Relaxed structures: SrMg2N2

The amount of Cu in SrMg2N2 was varied, by putting it in place of one Mg atom in cells of 30, 20 and 10 atoms. In each cell the atoms and the lattice relaxed.

Cu substituting for Mg in SrMg2N2 (P4mm), 8.33% Cu, spin-polarized, relaxed in r2SCAN (VASP):
30
Lattice="-3.7868 -5.7096 3.739 3.7868 -5.7096 -3.739 7.5667 0 3.7322" pbc="T T T"
N 1.896 -7.281 -1.852
Mg 3.802 -6.546 -1.802
Sr 1.907 -4.099 -1.777
N 0.013 -11.114 0.021
Cu 1.892 -6.99 -0.001
Mg 5.769 -6.565 0
Mg 9.456 -6.52 0.004
N 7.598 -5.395 0.008
N 3.944 -5.276 -0.018
N 1.889 -7.281 1.85
Mg -0.017 -6.546 1.8
Mg 3.782 -6.522 1.771
Sr 1.878 -4.099 1.775
Mg 3.792 -0.86 1.845
Sr 1.888 -9.761 1.853
Sr 5.676 -9.74 1.865
N 5.676 -7.318 1.865
Sr -1.891 -4.051 1.883
Sr 5.676 -4.041 1.865
N 1.902 -1.647 1.873
N 5.676 -1.607 1.865
Mg 7.569 -6.522 1.959
Mg -1.895 -6.578 3.738
Mg 5.582 -6.565 3.73
Mg 1.895 -6.52 3.726
N -0.015 -5.405 3.716
N 3.753 -5.395 3.722
N 7.408 -5.276 3.747
N 5.662 -7.357 5.596
Mg 3.772 -6.57 5.624

Cu substituting for Mg in SrMg2N2 (P4mm), 8.33% Cu, spin-polarized, relaxed in PBEsol (VASP):
30
Lattice="-3.8016 -5.6959 3.7318 3.8016 -5.6959 -3.7318 7.5862 0 3.7149" pbc="T T T"
N 1.906 -7.288 -1.828
Mg 3.822 -6.518 -1.756
Sr 1.903 -4.075 -1.783
N 0.004 -11.092 0.043
Cu 1.898 -7.146 -0.003
Mg 5.834 -6.53 0.006
Mg 9.49 -6.524 0.008
N 7.663 -5.371 0.025
N 4.048 -5.179 -0.025
Mg 3.79 -6.492 1.705
N 1.89 -7.288 1.823
Mg -0.026 -6.518 1.751
Sr 1.893 -4.075 1.778
Mg 3.814 -0.857 1.828
Sr 1.857 -9.75 1.865
Sr 5.691 -9.716 1.855
N 5.691 -7.308 1.855
Sr -1.862 -4.054 1.861
Sr 5.691 -4.027 1.855
N 1.917 -1.644 1.878
N 5.691 -1.61 1.855
Mg 7.592 -6.492 2.005
Mg -1.904 -6.567 3.729
Mg 1.892 -6.524 3.701
Mg 5.549 -6.53 3.703
N -0.01 -5.396 3.683
N 3.719 -5.371 3.684
N 7.334 -5.179 3.734
N 5.664 -7.34 5.564
Mg 3.766 -6.553 5.613

Cu substituting for Mg in SrMg2N2 (P4mm), 12.5% Cu, spin-polarized, relaxed in r2SCAN (VASP):
{"group": "Imm2", "cell": {"a": 7.451, "b": 7.576, "c": 11.384}, "sites": [["Cu", "2b", 0, 0.5, 0.3944], ["Mg", "2a", 0, 0, 0.4238], ["Mg", "2a", 0, 0, 0.9326], ["Mg", "2b", 0, 0.5, 0.9242], ["Mg", "8e", 0.2444, 0.2495, 0.4271], ["N", "4c", 0.2498, 0.5, 0.3633], ["N", "4c", 0.2499, 0, 0.3561], ["N", "4d", 0, 0.2356, 0.5355], ["N", "4d", 0, 0.2515, 0.0276], ["Sr", "4c", 0.2378, 0.5, 0.6416], ["Sr", "4c", 0.247, 0.5, 0.1462]]}

Cu substituting for Mg in SrMg2N2 (P4mm), 12.5% Cu, spin-polarized, relaxed in PBEsol (VASP):
{"group": "Imm2", "cell": {"a": 7.442, "b": 7.588, "c": 11.328}, "sites": [["Cu", "2b", 0, 0.5, 0.389], ["Mg", "2a", 0, 0, 0.4244], ["Mg", "2a", 0, 0, 0.9318], ["Mg", "2b", 0, 0.5, 0.9239], ["Mg", "8e", 0.2433, 0.2497, 0.4273], ["N", "4c", 0.2487, 0.5, 0.3625], ["N", "4c", 0.2495, 0, 0.3554], ["N", "4d", 0, 0.2331, 0.5392], ["N", "4d", 0, 0.2508, 0.0282], ["Sr", "4c", 0.2374, 0.5, 0.6416], ["Sr", "4c", 0.2474, 0.5, 0.146]]}

Cu substituting for Mg in SrMg2N2 (P4mm), 25% Cu, spin-polarized, relaxed in r2SCAN (VASP):
10
Lattice="-3.8154 0.0179 -3.6724 -3.8154 0.0179 3.6724 -3.8418 5.7071 0" pbc="T T T"
Mg -7.671 4.907 -2.067
Sr -5.766 1.637 -1.91
N -5.762 4.127 -1.833
N -3.711 0.313 0.001
N -7.264 0.551 0.001
Cu -6.104 4.475 0.001
Mg -9.366 4.948 0.001
N -5.762 4.127 1.835
Sr -5.766 1.637 1.911
Mg -7.671 4.907 2.068

Cu substituting for Mg in SrMg2N2 (P4mm), 25% Cu, spin-polarized, relaxed in PBEsol (VASP):
10
Lattice="-3.8205 0.0318 -3.6672 -3.8205 0.0318 3.6672 -3.868 5.6874 0" pbc="T T T"
Mg -7.705 4.898 -2.083
Sr -5.797 1.649 -1.906
N -5.796 4.117 -1.825
N -3.69 0.336 0.001
N -7.246 0.592 0.001
Cu -6.14 4.473 0.001
Mg -9.376 4.95 0.001
N -5.796 4.117 1.826
Sr -5.797 1.649 1.907
Mg -7.705 4.898 2.084
